Relaxed structures from a DFT study of interstitial P in B4C (Cm)

They can include metastable forms and reference structures, such as a clean host or a free molecule. Learned potentials proposed many of the starting structures, and made any amorphous part.

A periodic cell (B96C24P, charge +1), relaxed in r2SCAN with forces of up to 0.20 eV/Å left:
121
Lattice="-4.8622 0 8.8409 -8.7521 -5.594 -0.0004 8.7521 -5.594 0.0004" pbc="T T T"
B 0.848 -9.717 0.505
B -3.468 -6.952 0.523
B 0.869 -7.006 0.512
B 5.243 -6.946 0.514
B -3.509 -4.239 0.498
B 5.263 -4.23 0.505
B 0.883 -4.134 0.496
B 0.903 -1.431 0.457
B -1.988 -9.283 1.332
B -1.974 -7.479 1.344
B -6.353 -6.475 1.295
B 2.378 -6.479 1.335
B -6.373 -4.671 1.304
B 2.381 -4.679 1.329
B -2.006 -3.703 1.327
B -2.001 -1.903 1.328
B -0.577 -10.262 1.381
B -4.934 -7.47 1.393
B 3.797 -7.473 1.409
B -0.568 -6.481 1.422
B -0.572 -4.663 1.411
B -4.954 -3.697 1.398
B 3.807 -3.695 1.403
B -0.561 -0.93 1.354
B 0.96 -9.737 2.229
B -3.449 -4.225 2.246
B 5.326 -4.216 2.25
B 0.984 -1.431 2.191
B -3.423 -6.966 2.261
B 0.942 -7.003 2.261
B 5.309 -6.967 2.26
B 0.936 -4.15 2.26
B -8.65 -5.602 2.694
B -6.895 -5.586 2.728
B -2.55 -8.39 2.782
B 1.821 -5.574 2.777
B -2.587 -2.811 2.766
B -4.342 -8.389 2.869
B 0.027 -5.581 2.886
B -4.381 -2.792 2.88
C 1.042 -8.387 3.086
C -3.296 -5.596 3.08
C 5.43 -5.59 3.074
C 1.038 -2.758 3.093
B -4.638 -5.553 3.548
B -0.295 -8.404 3.579
B 4.098 -5.604 3.592
B -0.32 -2.812 3.568
C -5.978 -5.563 4.049
C -1.625 -8.401 4.103
C 2.75 -5.574 4.08
C -1.68 -2.848 4.075
B -6.782 -8.354 4.384
C -5.047 -8.376 4.354
B 1.899 -8.381 4.42
P -9.301 -5.764 4.387
B -2.432 -5.606 4.4
C -0.696 -5.595 4.378
C -5.12 -2.785 4.373
B 6.205 -5.599 4.459
B -1.553 -7.026 4.938
B -5.818 -6.941 4.887
B 2.747 -6.934 4.932
B -5.956 -4.214 4.938
B -1.568 -4.197 4.914
B 2.818 -4.205 4.921
B -1.61 -9.765 4.965
B -1.811 -1.588 5.062
B -4.421 -9.256 5.737
B -4.366 -7.483 5.743
C -8.27 -6.26 5.71
B -0.042 -4.677 5.744
B -4.443 -3.678 5.737
B -4.535 -1.878 5.724
B -7.199 -7.396 5.815
B -2.979 -6.493 5.845
B -0.051 -6.474 5.759
B -3.017 -4.677 5.835
B 1.387 -3.65 5.831
B -3.229 -0.855 5.809
B -3.067 -10.267 5.869
B 1.353 -7.457 5.861
B -7.368 -3.632 5.916
B -8.675 -4.676 5.982
B -9.355 -7.219 6.299
B -5.851 -9.777 6.666
B -1.476 -7.005 6.683
B -5.763 -6.938 6.673
B 2.858 -6.943 6.687
B -10.221 -4.187 6.704
B -5.846 -4.193 6.69
B -1.508 -4.18 6.665
B -1.974 -1.363 6.897
B -4.947 -8.366 7.191
B -0.61 -5.577 7.207
B -4.965 -2.774 7.195
B -6.729 -8.359 7.312
B -9.551 -5.668 7.34
B -2.413 -5.585 7.326
B -6.76 -2.763 7.346
B -11.333 -5.473 7.368
C -1.162 -2.751 7.406
C -1.346 -8.387 7.498
C -5.74 -5.573 7.505
C 3.009 -5.556 7.481
B -2.6 -2.725 7.817
B -7.132 -5.599 7.865
B -2.68 -8.362 8
B 1.671 -5.583 7.967
C -3.929 -2.798 8.439
C -4.022 -8.364 8.489
C -8.451 -5.618 8.486
C 0.34 -5.586 8.49
B -9.2 -8.376 8.838
C -7.466 -8.37 8.805
B -0.481 -8.384 8.82
B -4.879 -5.57 8.83
C -3.14 -5.574 8.807
B 3.859 -5.573 8.808
C -11.954 -5.525 8.813
C -7.506 -2.79 8.808

A periodic cell (B96C24P, charge +3), relaxed in r2SCAN with forces of up to 0.23 eV/Å left:
121
Lattice="-4.8622 0 8.8409 -8.7521 -5.594 -0.0004 8.7521 -5.594 0.0004" pbc="T T T"
B -4.344 -2.81 0.018
B 0.93 -9.742 0.435
B -3.513 -6.959 0.514
B 0.886 -7.049 0.5
B 5.256 -6.951 0.514
B -3.473 -4.236 0.528
B 0.869 -4.177 0.523
B 5.253 -4.245 0.514
B 0.884 -1.464 0.483
B -0.539 -10.251 1.327
B -1.986 -9.293 1.323
B -1.998 -7.49 1.328
B -6.349 -6.519 1.301
B 2.382 -6.511 1.338
B -6.332 -4.707 1.285
B 2.381 -4.709 1.345
B -1.974 -3.713 1.347
B -1.98 -1.906 1.324
B -4.944 -7.496 1.41
B 3.804 -7.49 1.415
B -0.568 -6.523 1.416
B -0.568 -4.706 1.425
B -4.93 -3.718 1.407
B 3.804 -3.718 1.419
B -0.557 -0.921 1.359
B 0.998 -9.749 2.175
B 0.98 -1.45 2.211
B -3.44 -6.97 2.262
B 0.938 -7.041 2.262
B 5.328 -6.98 2.262
B -3.421 -4.23 2.265
B 0.941 -4.187 2.267
B 5.322 -4.224 2.256
B -8.622 -5.576 2.665
B -6.879 -5.602 2.719
B -2.572 -8.389 2.767
B 1.811 -5.617 2.783
B -2.55 -2.805 2.784
B -4.369 -8.404 2.888
B 0.02 -5.613 2.894
B -4.347 -2.814 2.882
C 1.048 -8.439 3.087
C -3.297 -5.599 3.086
C 5.429 -5.598 3.083
C 1.053 -2.792 3.073
B -0.311 -8.369 3.534
B -4.642 -5.633 3.547
B 4.066 -5.604 3.536
B -0.288 -2.836 3.544
C -5.984 -5.626 4.049
C -1.652 -8.36 4.102
C 2.744 -5.626 4.081
C -1.616 -2.816 4.096
P -9.368 -5.52 4.328
C -5.114 -8.413 4.371
B -2.443 -5.594 4.406
C -0.701 -5.598 4.386
B 6.193 -5.582 4.447
B -6.804 -2.848 4.396
C -5.065 -2.83 4.365
B 1.911 -2.816 4.4
B -5.952 -6.977 4.926
B -1.565 -6.989 4.926
B 2.807 -6.994 4.922
B -5.848 -4.269 4.903
B 2.749 -4.262 4.925
B -1.568 -4.18 4.945
B -1.892 -9.608 5.037
B -1.613 -1.501 4.981
B -4.559 -9.316 5.736
B -4.452 -7.519 5.739
B -0.041 -6.501 5.75
B -4.439 -1.951 5.737
B 1.373 -7.534 5.838
B -3.023 -6.522 5.846
C -8.411 -4.884 5.847
B -0.056 -4.709 5.761
B -4.387 -3.722 5.754
B 1.344 -3.724 5.846
B -3.264 -10.358 5.856
B -7.356 -7.542 5.869
B -8.714 -6.562 5.873
B -2.995 -4.704 5.856
B -7.223 -3.795 5.853
B -3.061 -0.956 5.856
B -9.347 -3.813 6.332
B -5.86 -6.991 6.687
B -1.504 -6.977 6.678
B -5.779 -4.264 6.69
B -1.48 -4.175 6.688
B 2.838 -4.243 6.686
B -5.863 -1.412 6.671
B -1.499 -1.42 6.709
B -2.028 -9.728 6.804
B -4.989 -8.408 7.197
B -0.605 -5.591 7.219
B -9.382 -5.531 7.234
B -4.959 -2.828 7.198
B -6.78 -8.417 7.336
B -11.261 -5.677 7.33
B -2.412 -5.59 7.346
B -6.74 -2.829 7.331
C -1.166 -8.403 7.423
C -5.725 -5.625 7.517
C 3.014 -5.631 7.476
C -1.347 -2.793 7.508
B -2.634 -8.319 7.749
B -7.06 -5.614 8.025
B 1.682 -5.605 7.98
B -2.682 -2.844 8.016
C -3.934 -8.372 8.426
C -8.427 -5.578 8.492
C 0.345 -5.6 8.495
C -4.027 -2.826 8.487
C -7.508 -8.398 8.807
C -11.885 -5.63 8.795
B -4.855 -5.618 8.836
C -3.13 -5.603 8.822
B 3.896 -5.605 8.779
C -7.472 -2.814 8.812
B -0.476 -2.807 8.83

A periodic cell (B96C24P, charge +2, net moment 1 μB), relaxed in r2SCAN with forces of up to 0.17 eV/Å left:
121
Lattice="-4.8622 0 8.8409 -8.7521 -5.594 -0.0004 8.7521 -5.594 0.0004" pbc="T T T"
B -4.343 -8.381 0.012
B 0.914 -1.437 0.448
B 0.867 -9.719 0.492
B -3.475 -6.954 0.528
B 0.872 -7.01 0.518
B 5.248 -6.944 0.512
B -3.513 -4.235 0.5
B 5.261 -4.234 0.511
B 0.884 -4.136 0.501
B -1.984 -9.285 1.331
B -1.976 -7.48 1.345
B -6.342 -6.48 1.29
B 2.38 -6.48 1.341
B -6.36 -4.671 1.298
B 2.381 -4.679 1.334
B -2.003 -3.704 1.325
B -1.993 -1.901 1.321
B -0.549 -0.93 1.343
B -0.564 -10.262 1.369
B -4.934 -7.471 1.402
B 3.801 -7.471 1.41
B -0.567 -6.482 1.424
B -0.569 -4.665 1.412
B -4.949 -3.694 1.402
B 3.806 -3.698 1.415
B 0.972 -9.735 2.218
B -3.446 -4.224 2.249
B 0.991 -1.434 2.184
B -3.423 -6.964 2.265
B 0.942 -7.001 2.264
B 5.316 -6.967 2.257
B 5.329 -4.216 2.26
B 0.935 -4.148 2.262
B -8.63 -5.603 2.681
B -6.884 -5.584 2.722
B -2.55 -8.388 2.784
B 1.815 -5.57 2.78
B -2.582 -2.809 2.761
B -4.346 -8.383 2.88
B 0.023 -5.579 2.89
B -4.376 -2.79 2.881
C 1.051 -8.39 3.077
C -3.299 -5.593 3.081
C 5.436 -5.597 3.086
C 1.039 -2.753 3.09
B -0.287 -8.378 3.561
B -4.641 -5.554 3.55
B 4.083 -5.595 3.557
B -0.321 -2.815 3.552
C -1.618 -8.385 4.098
C -5.983 -5.559 4.05
C 2.749 -5.563 4.077
C -1.674 -2.846 4.079
C -5.062 -8.363 4.362
B 1.911 -8.373 4.407
B -6.803 -8.343 4.393
P -9.331 -5.698 4.358
B -2.44 -5.604 4.401
C -0.701 -5.595 4.381
C -5.113 -2.778 4.371
B 6.224 -5.619 4.455
B -1.56 -7.018 4.941
B -5.845 -6.926 4.899
B 2.751 -6.926 4.926
B -5.952 -4.209 4.932
B -1.569 -4.202 4.917
B 2.811 -4.197 4.921
B -1.615 -9.716 4.978
B -1.849 -1.617 5.068
B -4.431 -9.249 5.738
B -4.382 -7.475 5.747
B -0.045 -4.684 5.746
B -4.447 -3.674 5.74
B -4.544 -1.873 5.729
B 1.351 -7.455 5.849
B -7.226 -7.386 5.84
B -2.99 -6.491 5.85
B -0.055 -6.478 5.76
C -8.376 -6.273 5.795
B -3.021 -4.674 5.838
B 1.376 -3.653 5.837
B -3.236 -0.849 5.838
B -3.056 -10.251 5.864
B -8.707 -4.619 5.907
B -7.359 -3.632 5.887
B -9.357 -7.348 6.301
B -5.858 -9.776 6.667
B -1.485 -9.772 6.706
B -1.48 -7.009 6.685
B -5.78 -6.928 6.684
B 2.85 -6.94 6.684
B -5.855 -4.191 6.689
B -1.512 -4.198 6.67
B -1.997 -1.418 6.866
B -4.958 -8.362 7.194
B -9.415 -5.687 7.237
B -0.609 -5.585 7.211
B -4.978 -2.773 7.196
B -6.739 -8.36 7.322
B -2.415 -5.591 7.332
B -11.287 -5.5 7.344
B -6.77 -2.763 7.337
C -1.167 -2.774 7.421
C -1.349 -8.389 7.506
C -5.728 -5.564 7.512
C 3.012 -5.556 7.479
B -2.622 -2.769 7.8
B -2.683 -8.348 8.008
B -7.076 -5.583 7.988
B 1.676 -5.582 7.973
C -3.939 -2.806 8.438
C -4.028 -8.36 8.485
C -8.432 -5.618 8.484
C 0.342 -5.586 8.492
C -7.473 -8.373 8.81
B -0.477 -8.383 8.822
B -4.859 -5.571 8.833
C -3.132 -5.578 8.815
B 3.881 -5.577 8.792
C -11.912 -5.538 8.802
C -7.506 -2.788 8.804

A periodic cell (B96C24P, charge -2, net moment 1 μB), relaxed in r2SCAN with forces of up to 0.17 eV/Å left:
121
Lattice="-4.8622 0 8.8409 -8.7521 -5.594 -0.0004 8.7521 -5.594 0.0004" pbc="T T T"
C -2.616 -8.401 0.011
B -0.027 -5.6 0.038
C 1.732 -5.604 0.017
B -4.317 -2.808 0.027
C -2.58 -2.805 0.014
B 4.414 -2.838 0.046
B 0.951 -9.729 0.473
B -3.452 -4.265 0.532
B 0.924 -1.421 0.524
B -3.467 -6.977 0.553
B 0.882 -7.028 0.561
B 5.302 -6.97 0.565
B 5.291 -4.259 0.569
B 0.873 -4.163 0.573
B -6.315 -6.502 1.334
B -6.29 -4.684 1.284
B -0.488 -10.233 1.38
B -1.95 -9.286 1.376
B -4.91 -7.51 1.445
B -1.971 -7.499 1.379
B 2.383 -6.509 1.391
B 2.38 -4.703 1.391
B -4.888 -3.712 1.425
B -1.958 -3.721 1.379
B -1.937 -1.91 1.399
B -0.499 -0.882 1.419
B 3.837 -7.488 1.453
B -0.559 -6.512 1.473
B -0.556 -4.7 1.476
B 3.833 -3.738 1.474
B 1.099 -9.698 2.18
B -7.716 -7.011 2.24
B -3.417 -6.991 2.299
B 0.93 -7.046 2.34
B -3.407 -4.245 2.285
B 5.366 -4.244 2.315
B 0.925 -4.144 2.336
B -3.394 -1.401 2.31
B -6.853 -5.562 2.745
B -8.58 -5.478 2.749
B -2.532 -8.393 2.834
B 1.827 -5.596 2.823
B -2.53 -2.853 2.842
B -4.339 -8.411 2.924
B 0.033 -5.606 2.947
B -4.325 -2.809 2.91
C 1.038 -8.43 3.133
C -3.295 -5.617 3.13
C 5.512 -5.627 3.138
C 0.978 -2.753 3.117
B -4.632 -5.604 3.616
B 4.175 -5.605 3.645
B -0.313 -8.931 3.671
B -0.385 -2.329 3.702
C -1.63 -8.348 4.13
C -5.975 -5.574 4.111
C 2.811 -5.585 4.096
C -1.69 -2.977 4.17
C -9.444 -6.535 4.253
B -9.216 -4.987 4.262
C -5.089 -8.389 4.406
B 1.966 -8.371 4.419
C -0.686 -5.63 4.438
C -5.046 -2.792 4.405
B 1.896 -2.799 4.414
B -2.288 -0.098 4.417
B -2.435 -5.641 4.471
B -1.745 -9.68 4.968
B -5.957 -6.966 4.961
B -1.538 -7.043 4.956
B 2.85 -6.938 4.959
B -1.552 -4.258 4.971
B -5.867 -4.2 4.974
B 2.827 -4.226 4.953
B -1.847 -1.692 5.071
B -4.431 -9.288 5.793
B -4.437 -7.496 5.779
B -8.887 -6.784 5.755
B -0.038 -6.515 5.798
B -0.04 -4.731 5.801
B -4.359 -3.682 5.793
B -4.415 -1.878 5.789
B -3.02 -10.268 5.906
B -7.385 -7.561 5.915
B 1.422 -7.431 5.879
B -2.993 -6.533 5.894
B -2.973 -4.725 5.901
B 1.387 -3.745 5.875
B -3.055 -0.914 5.904
P -8.522 -4.768 5.971
B -7.189 -3.548 5.965
B -5.865 -6.954 6.715
B -1.471 -7.047 6.722
B 2.929 -6.944 6.719
B -5.739 -4.193 6.733
B -1.469 -4.223 6.734
B 2.903 -4.216 6.708
B -1.531 -9.776 6.774
B -1.539 -1.499 6.777
B -4.988 -8.378 7.229
B -4.915 -2.769 7.239
B -11.218 -5.613 7.345
B -0.596 -5.629 7.253
B -6.761 -8.411 7.361
B -9.513 -5.67 7.378
B -2.399 -5.628 7.372
B -6.678 -2.746 7.394
C -5.734 -5.568 7.541
C 3.056 -5.578 7.53
C -1.311 -8.405 7.572
C -1.341 -2.881 7.598
B -7.194 -5.564 7.689
B -2.673 -8.394 7.976
B 1.713 -5.595 8.01
B -2.671 -2.816 8.062
C -4.009 -8.356 8.483
C -8.423 -5.647 8.531
C 0.38 -5.615 8.532
C -4.011 -2.795 8.542
B -13.574 -5.578 8.836
C -11.855 -5.584 8.803

A periodic cell (B96C24P, charge -3), relaxed in r2SCAN with forces of up to 0.27 eV/Å left:
121
Lattice="-4.8622 0 8.8409 -8.7521 -5.594 -0.0004 8.7521 -5.594 0.0004" pbc="T T T"
C -2.619 -8.404 0.012
B -8.714 -5.57 0.01
B -0.033 -5.599 0.03
C 1.73 -5.603 0.016
B -4.317 -2.814 0.012
C -2.575 -2.804 0.009
B 4.411 -2.84 0.047
B 0.946 -9.72 0.484
B -3.469 -6.974 0.549
B -3.45 -4.281 0.513
B 0.919 -1.413 0.534
B 0.887 -7.029 0.552
B 5.301 -6.975 0.559
B 5.288 -4.261 0.569
B 0.872 -4.16 0.571
B -6.318 -6.497 1.341
B -6.291 -4.68 1.286
B -0.491 -10.227 1.402
B -1.956 -9.286 1.38
B -4.912 -7.511 1.445
B -1.975 -7.502 1.376
B 3.836 -7.49 1.443
B 2.382 -6.509 1.388
B 2.378 -4.701 1.39
B -4.886 -3.713 1.413
B -1.96 -3.721 1.37
B -1.939 -1.909 1.399
B -0.5 -0.873 1.434
B -0.559 -6.513 1.466
B -0.557 -4.699 1.471
B 3.83 -3.739 1.475
B 1.099 -9.686 2.19
B -7.721 -7 2.251
B -3.421 -6.994 2.295
B 0.926 -7.047 2.34
B -3.41 -4.245 2.273
B 5.362 -4.246 2.315
B 0.92 -4.139 2.335
B -3.399 -1.4 2.304
B -6.849 -5.552 2.75
B -2.537 -8.394 2.834
B 1.828 -5.594 2.82
B -8.575 -5.459 2.784
B -2.535 -2.854 2.835
B -4.344 -8.412 2.921
B 0.033 -5.605 2.942
B -4.327 -2.807 2.902
C 1.035 -8.424 3.148
C -3.295 -5.617 3.124
C 5.504 -5.629 3.133
C 0.963 -2.745 3.125
B -4.628 -5.598 3.619
B -0.306 -8.957 3.722
B 4.184 -5.605 3.686
B -0.401 -2.31 3.714
C -1.636 -8.36 4.117
C -5.97 -5.563 4.117
C 2.805 -5.576 4.095
C -1.704 -2.974 4.168
C -9.479 -6.518 4.265
C -5.101 -8.386 4.402
B 1.968 -8.358 4.425
C -0.687 -5.629 4.432
B -9.112 -5.002 4.35
C -5.042 -2.782 4.404
B 1.886 -2.796 4.418
B -2.288 -0.095 4.416
B -2.434 -5.643 4.466
B -1.538 -7.054 4.945
B -1.689 -9.7 4.981
B -5.966 -6.961 4.964
B 2.846 -6.925 4.961
B -1.553 -4.257 4.966
B -5.864 -4.182 4.98
B 2.818 -4.224 4.953
B -1.865 -1.698 5.093
B -4.434 -9.292 5.777
B -4.443 -7.496 5.774
B -8.961 -6.838 5.781
B -0.041 -6.513 5.788
B -0.044 -4.731 5.797
B -4.352 -3.668 5.79
B -4.424 -1.863 5.785
B -3.024 -10.281 5.877
B -7.41 -7.569 5.917
B 1.425 -7.414 5.878
B -2.993 -6.537 5.888
B -2.973 -4.726 5.898
B 1.384 -3.747 5.876
B -3.085 -0.897 5.902
B -7.193 -3.509 5.962
P -8.315 -4.907 6.087
B -1.512 -9.78 6.726
B -1.47 -7.052 6.713
B -5.86 -6.943 6.716
B 2.929 -6.932 6.724
B -5.72 -4.182 6.734
B -1.472 -4.229 6.731
B 2.902 -4.212 6.708
B -1.586 -1.511 6.781
B -4.986 -8.375 7.224
B -0.6 -5.633 7.246
B -4.909 -2.756 7.239
B -6.763 -8.405 7.361
B -9.532 -5.677 7.371
B -11.217 -5.593 7.35
B -2.4 -5.633 7.369
B -6.669 -2.738 7.393
C -1.296 -8.411 7.547
C -5.723 -5.559 7.537
C 3.059 -5.568 7.539
B -7.219 -5.569 7.557
C -1.346 -2.901 7.604
B -2.665 -8.462 7.93
B 1.712 -5.595 8.007
B -2.674 -2.789 8.05
C -3.995 -8.36 8.475
C -8.413 -5.666 8.521
C 0.378 -5.616 8.527
C -4.011 -2.785 8.548
C -11.858 -5.573 8.81

A periodic cell (B96C24P, charge -1), relaxed in r2SCAN with forces of up to 0.19 eV/Å left:
121
Lattice="-4.8622 0 8.8409 -8.7521 -5.594 -0.0004 8.7521 -5.594 0.0004" pbc="T T T"
C -2.619 -8.404 0.007
B 0.024 -5.602 0.05
C 1.749 -5.605 0.025
B -4.32 -2.803 0.035
C -2.589 -2.797 0.017
B 4.412 -2.834 0.04
B 0.964 -9.741 0.458
B -3.454 -4.243 0.545
B 0.933 -1.432 0.51
B -3.475 -6.983 0.554
B 0.89 -7.039 0.571
B 5.299 -6.965 0.569
B 5.292 -4.257 0.566
B 0.885 -4.161 0.58
B -0.479 -10.24 1.347
B -6.311 -6.507 1.322
B -6.286 -4.69 1.285
B -1.943 -9.287 1.367
B -4.911 -7.506 1.446
B -1.968 -7.495 1.376
B 2.389 -6.513 1.397
B 2.387 -4.703 1.395
B -4.888 -3.714 1.434
B -1.953 -3.717 1.382
B -1.936 -1.907 1.394
B -0.494 -0.892 1.398
B 3.838 -7.491 1.462
B -0.548 -6.51 1.477
B -0.545 -4.7 1.479
B 3.836 -3.733 1.472
B 1.097 -9.713 2.167
B -7.711 -7.023 2.227
B -3.383 -9.832 2.31
B 0.935 -7.051 2.343
B -3.416 -6.985 2.3
B -3.402 -4.242 2.294
B 0.932 -4.147 2.342
B -3.392 -1.402 2.312
B -6.86 -5.575 2.74
B -8.589 -5.501 2.71
B -2.529 -8.386 2.829
B 1.827 -5.601 2.829
B -2.522 -2.848 2.845
B -4.334 -8.407 2.927
B -4.324 -2.814 2.918
B 0.034 -5.607 2.953
C 1.03 -8.442 3.118
C -3.297 -5.615 3.133
C 5.498 -5.624 3.135
C 0.993 -2.757 3.113
B -0.337 -8.914 3.623
B -4.638 -5.608 3.613
B 4.155 -5.6 3.615
B -0.363 -2.333 3.699
C -1.637 -8.327 4.135
C -5.984 -5.586 4.107
C 2.807 -5.595 4.104
B -9.347 -4.958 4.145
C -1.674 -2.967 4.168
C -9.376 -6.529 4.268
C -5.082 -8.394 4.413
C -0.689 -5.624 4.442
B -6.801 -2.795 4.414
C -5.052 -2.806 4.412
B 1.904 -2.799 4.416
B -2.318 -0.075 4.417
B -2.44 -5.633 4.475
B -1.825 -9.65 4.956
B -5.951 -6.969 4.964
B -1.543 -7.028 4.964
B 2.845 -6.957 4.959
B -5.887 -4.22 4.969
B -1.555 -4.249 4.974
B 2.824 -4.229 4.957
B -1.82 -1.668 5.041
B -4.441 -9.292 5.81
B -4.431 -7.501 5.788
B -8.826 -6.726 5.767
B -0.039 -6.513 5.801
B -0.042 -4.726 5.803
P -8.697 -4.629 5.81
B -4.384 -3.707 5.8
B -4.416 -1.903 5.8
B -3.038 -10.262 5.928
B -7.364 -7.551 5.921
B 1.411 -7.446 5.881
B -2.993 -6.529 5.902
B -2.981 -4.724 5.907
B 1.381 -3.737 5.875
B -3.029 -0.932 5.909
B -7.217 -3.583 5.962
B -5.862 -6.977 6.723
B -1.47 -7.038 6.727
B -5.793 -4.214 6.744
B -1.47 -4.214 6.735
B 2.894 -4.223 6.711
B -5.829 -1.366 6.715
B -1.563 -9.761 6.794
B -1.51 -1.485 6.768
B -4.988 -8.389 7.235
B -4.938 -2.789 7.246
B -9.419 -5.659 7.287
B -11.183 -5.623 7.341
B -0.593 -5.622 7.255
B -6.761 -8.418 7.361
B -2.393 -5.621 7.378
B -6.705 -2.759 7.394
C 3.055 -5.593 7.519
C -1.318 -8.395 7.586
C -5.717 -5.594 7.56
C -1.338 -2.86 7.59
B -2.676 -8.361 7.997
B 1.716 -5.597 8.012
B -7.053 -5.636 8.053
B -2.672 -2.831 8.058
C -4.013 -8.359 8.488
C -8.408 -5.619 8.519
C 0.382 -5.612 8.535
C -4.014 -2.809 8.532
B -13.56 -5.588 8.812
C -11.832 -5.596 8.793

A periodic cell (B96C24P, net moment 1 μB), relaxed in r2SCAN with forces of up to 0.20 eV/Å left:
121
Lattice="-4.8622 0 8.8409 -8.7521 -5.594 -0.0004 8.7521 -5.594 0.0004" pbc="T T T"
C -2.618 -8.406 0.005
B 0.026 -5.6 0.048
C 1.75 -5.602 0.022
B -4.319 -2.802 0.034
C -2.59 -2.797 0.016
B 4.412 -2.835 0.038
B 0.963 -9.736 0.453
B -3.455 -4.241 0.547
B 0.926 -1.431 0.513
B -3.475 -6.985 0.557
B 0.886 -7.035 0.571
B 5.296 -6.962 0.567
B 5.288 -4.26 0.562
B 0.881 -4.159 0.583
B -0.485 -10.229 1.338
B -6.315 -6.506 1.327
B -6.284 -4.69 1.283
B -1.948 -9.285 1.361
B -4.913 -7.506 1.447
B -1.969 -7.495 1.378
B 2.388 -6.51 1.394
B 2.385 -4.699 1.395
B -4.889 -3.712 1.435
B -1.954 -3.715 1.382
B -1.94 -1.904 1.392
B -0.501 -0.885 1.4
B 3.836 -7.489 1.461
B -0.551 -6.508 1.476
B -0.548 -4.698 1.48
B 3.834 -3.734 1.471
B 1.101 -9.701 2.16
B -7.72 -7.018 2.231
B -3.386 -9.834 2.307
B -3.417 -6.985 2.301
B 0.934 -7.044 2.34
B -3.403 -4.242 2.294
B 0.928 -4.144 2.344
B -3.395 -1.4 2.311
B -6.859 -5.568 2.74
B -8.584 -5.477 2.693
B -2.533 -8.392 2.826
B 1.824 -5.598 2.827
B -2.526 -2.843 2.841
B -4.337 -8.408 2.925
B -4.324 -2.815 2.918
B 0.034 -5.606 2.951
C 1.044 -8.435 3.115
C -3.295 -5.615 3.129
C 5.498 -5.623 3.141
C 0.989 -2.752 3.119
B -0.313 -8.918 3.599
B -4.635 -5.608 3.609
B 4.146 -5.6 3.601
B -0.364 -2.324 3.698
C -1.627 -8.349 4.128
C -5.983 -5.585 4.103
C 2.803 -5.595 4.101
B -9.353 -4.986 4.139
C -1.681 -2.962 4.17
C -9.391 -6.52 4.288
C -5.082 -8.394 4.408
C -0.685 -5.626 4.436
B -6.794 -2.795 4.412
C -5.049 -2.807 4.41
B 1.904 -2.796 4.417
B -2.324 -0.073 4.422
B -2.436 -5.639 4.467
B -1.801 -9.634 4.988
B -5.948 -6.965 4.963
B -1.529 -7.034 4.956
B 2.845 -6.955 4.956
B -1.551 -4.254 4.969
B -5.882 -4.226 4.967
B 2.82 -4.23 4.952
B -1.807 -1.692 5.064
B -4.444 -9.295 5.791
B -4.426 -7.503 5.781
B -8.828 -6.706 5.822
B -0.033 -6.512 5.797
B -0.039 -4.726 5.799
P -8.712 -4.624 5.836
B -4.381 -3.712 5.798
B -4.419 -1.91 5.793
B -3.04 -10.295 5.931
B -7.358 -7.544 5.92
B 1.412 -7.449 5.877
B -2.987 -6.537 5.89
B -2.979 -4.73 5.899
B 1.38 -3.734 5.873
B -3.032 -0.929 5.932
B -7.211 -3.587 5.95
B -5.854 -6.976 6.721
B -1.465 -7.038 6.721
B -5.791 -4.22 6.742
B -1.469 -4.219 6.729
B 2.896 -4.225 6.706
B -5.829 -1.368 6.712
B -1.572 -9.752 6.798
B -1.537 -1.493 6.789
B -4.98 -8.392 7.227
B -4.938 -2.792 7.244
B -9.401 -5.675 7.293
B -0.59 -5.623 7.251
B -6.758 -8.419 7.36
B -11.179 -5.629 7.36
B -2.392 -5.624 7.372
B -6.706 -2.763 7.392
C 3.053 -5.594 7.514
C -1.323 -8.391 7.584
C -5.711 -5.597 7.558
C -1.346 -2.868 7.59
B -2.672 -8.323 8.025
B 1.714 -5.598 8.009
B -7.039 -5.64 8.07
B -2.677 -2.852 8.074
C -4.015 -8.356 8.486
C -8.4 -5.619 8.524
C 0.38 -5.612 8.532
C -4.022 -2.806 8.535
B -13.566 -5.585 8.81
C -11.839 -5.594 8.801
